Relaxed structures from a DFT study of these cases:
- solid Mo(C8H11N)(CO)3 (C8H11N has SMILES CN(C)c1ccccc1); molecular crystal, 4 formula units per primitive cell, hypothetical packing copied from the Cr analogue
- gaseous Mo(C8H11N)(CO)3 (C8H11N has SMILES CN(C)c1ccccc1); 4 formula units per primitive cell, hypothetical packing copied from the Cr analogue

They can include metastable forms, forms that only their symmetry keeps from distorting, and reference structures, such as a clean host or a free molecule. Many lattices were held, and may come from another functional.

The crystal (Mo(C8H11N)(CO)3), relaxed in rev-vdW-DF2 with the lattice free:
{"group": "P-1", "cell": {"a": 7.317, "b": 12.666, "c": 14.08, "alpha": 115.44, "beta": 90.32, "gamma": 102.88}, "sites": [["C", "2i", 0.0284, 0.2459, 0.5624], ["C", "2i", 0.0291, 0.4922, 0.669], ["C", "2i", 0.036, 0.7086, 0.3366], ["C", "2i", 0.051, 0.5863, 0.2841], ["C", "2i", 0.0892, 0.3207, 0.5118], ["C", "2i", 0.0948, 0.4452, 0.5685], ["C", "2i", 0.1105, 0.4159, 0.131], ["C", "2i", 0.1675, 0.6193, 0.1348], ["C", "2i", 0.183, 0.0147, 0.3317], ["C", "2i", 0.1993, 0.1454, 0.2237], ["C", "2i", 0.2343, 0.0747, 0.9633], ["C", "2i", 0.2555, 0.1738, 0.8447], ["C", "2i", 0.2653, 0.9234, 0.1276], ["C", "2i", 0.2974, 0.9688, 0.7808], ["C", "2i", 0.3245, 0.8702, 0.8004], ["C", "2i", 0.3409, 0.9652, 0.6805], ["C", "2i", 0.3671, 0.768, 0.7191], ["C", "2i", 0.3801, 0.4937, 0.8259], ["C", "2i", 0.3839, 0.862, 0.6002], ["C", "2i", 0.3929, 0.7608, 0.6168], ["C", "2i", 0.4321, 0.2871, 0.6614], ["C", "2i", 0.4881, 0.5065, 0.356], ["H", "2i", 0.0302, 0.1509, 0.5238], ["H", "2i", 0.0318, 0.5877, 0.7082], ["H", "2i", 0.0355, 0.6305, 0.1058], ["H", "2i", 0.0376, 0.6342, 0.9011], ["H", "2i", 0.0827, 0.7706, 0.302], ["H", "2i", 0.1389, 0.2856, 0.4339], ["H", "2i", 0.1522, 0.5061, 0.534], ["H", "2i", 0.1524, 0.9906, 0.9631], ["H", "2i", 0.1639, 0.3788, 0.1799], ["H", "2i", 0.1642, 0.1463, 0.0079], ["H", "2i", 0.1704, 0.227, 0.9011], ["H", "2i", 0.1967, 0.4025, 0.0652], ["H", "2i", 0.1991, 0.1542, 0.7649], ["H", "2i", 0.2422, 0.5756, 0.067], ["H", "2i", 0.2583, 0.7091, 0.1859], ["H", "2i", 0.3043, 0.8706, 0.877], ["H", "2i", 0.3381, 0.0408, 0.6634], ["H", "2i", 0.3775, 0.0984, 0.0045], ["H", "2i", 0.3815, 0.6937, 0.7362], ["H", "2i", 0.4032, 0.2284, 0.8619], ["H", "2i", 0.4111, 0.8617, 0.5239], ["H", "2i", 0.4276, 0.6821, 0.5545], ["Mo", "2i", 0.2877, 0.4033, 0.6746], ["Mo", "2i", 0.3762, 0.0689, 0.2569], ["N", "2i", 0.1285, 0.5452, 0.1917], ["N", "2i", 0.2407, 0.0628, 0.8558], ["O", "2i", 0.0669, 0.9829, 0.3784], ["O", "2i", 0.0952, 0.1951, 0.2054], ["O", "2i", 0.2033, 0.8366, 0.0472], ["O", "2i", 0.3557, 0.454, 0.3797], ["O", "2i", 0.4314, 0.55, 0.9172], ["O", "2i", 0.4847, 0.787, 0.3507]]}

A free molecule (11 C, 11 H, 1 Mo, 1 N and 3 O atoms), relaxed in rev-vdW-DF2:
27
pbc="F F F"
H 1.856 -1.896 0.912
H 1.276 -2.566 2.466
H 2.011 -0.954 2.434
H -1.973 -1.542 2.148
H -0.817 -2.872 2.324
H -1.341 -2.374 0.688
H -0.476 3.608 -0.838
H 1.796 2.751 -0.171
H -2.475 2.116 -0.48
H 2.056 0.584 0.972
H -2.254 -0.058 0.655
O -1.946 0.543 -3.887
O 2.29 1.119 -3.536
O 0.465 -2.517 -1.8
C -1.206 0.539 -2.977
C 1.439 0.898 -2.761
C 0.302 -1.357 -1.715
N 0.038 -1.082 1.681
C 1.368 -1.649 1.874
C -1.085 -2.012 1.701
C -0.369 2.644 -0.344
C 0.906 2.156 0.034
C -1.488 1.799 -0.141
C 1.057 0.909 0.693
C -1.364 0.549 0.515
C -0.088 0.098 0.996
Mo 0.021 0.566 -1.445

A free molecule (11 C, 11 H, 1 Mo, 1 N and 3 O atoms), relaxed in rev-vdW-DF2:
27
pbc="F F F"
H -1.863 -0.581 -2.016
H -2.466 -2.248 -1.778
H -0.86 -1.995 -2.481
H -1.449 -2.571 1.472
H -2.775 -2.55 0.298
H -2.336 -1.043 1.154
H 3.572 0.87 0.659
H 2.737 0.655 -1.708
H 2.105 0.037 2.53
H 0.617 -0.494 -2.211
H -0.02 -1.117 2.065
O -2.587 1.745 -0.131
O 0.359 3.383 2.74
O 0.986 3.996 -1.465
C -1.425 1.68 0.032
C 0.4 2.662 1.817
C 0.791 3.045 -0.808
N -1.011 -1.678 -0.395
C -1.575 -1.612 -1.739
C -1.937 -1.966 0.695
C 2.629 0.369 0.445
C 2.153 0.246 -0.882
C 1.799 -0.1 1.492
C 0.934 -0.417 -1.175
C 0.576 -0.767 1.227
C 0.14 -0.986 -0.123
Mo 0.506 1.438 0.285
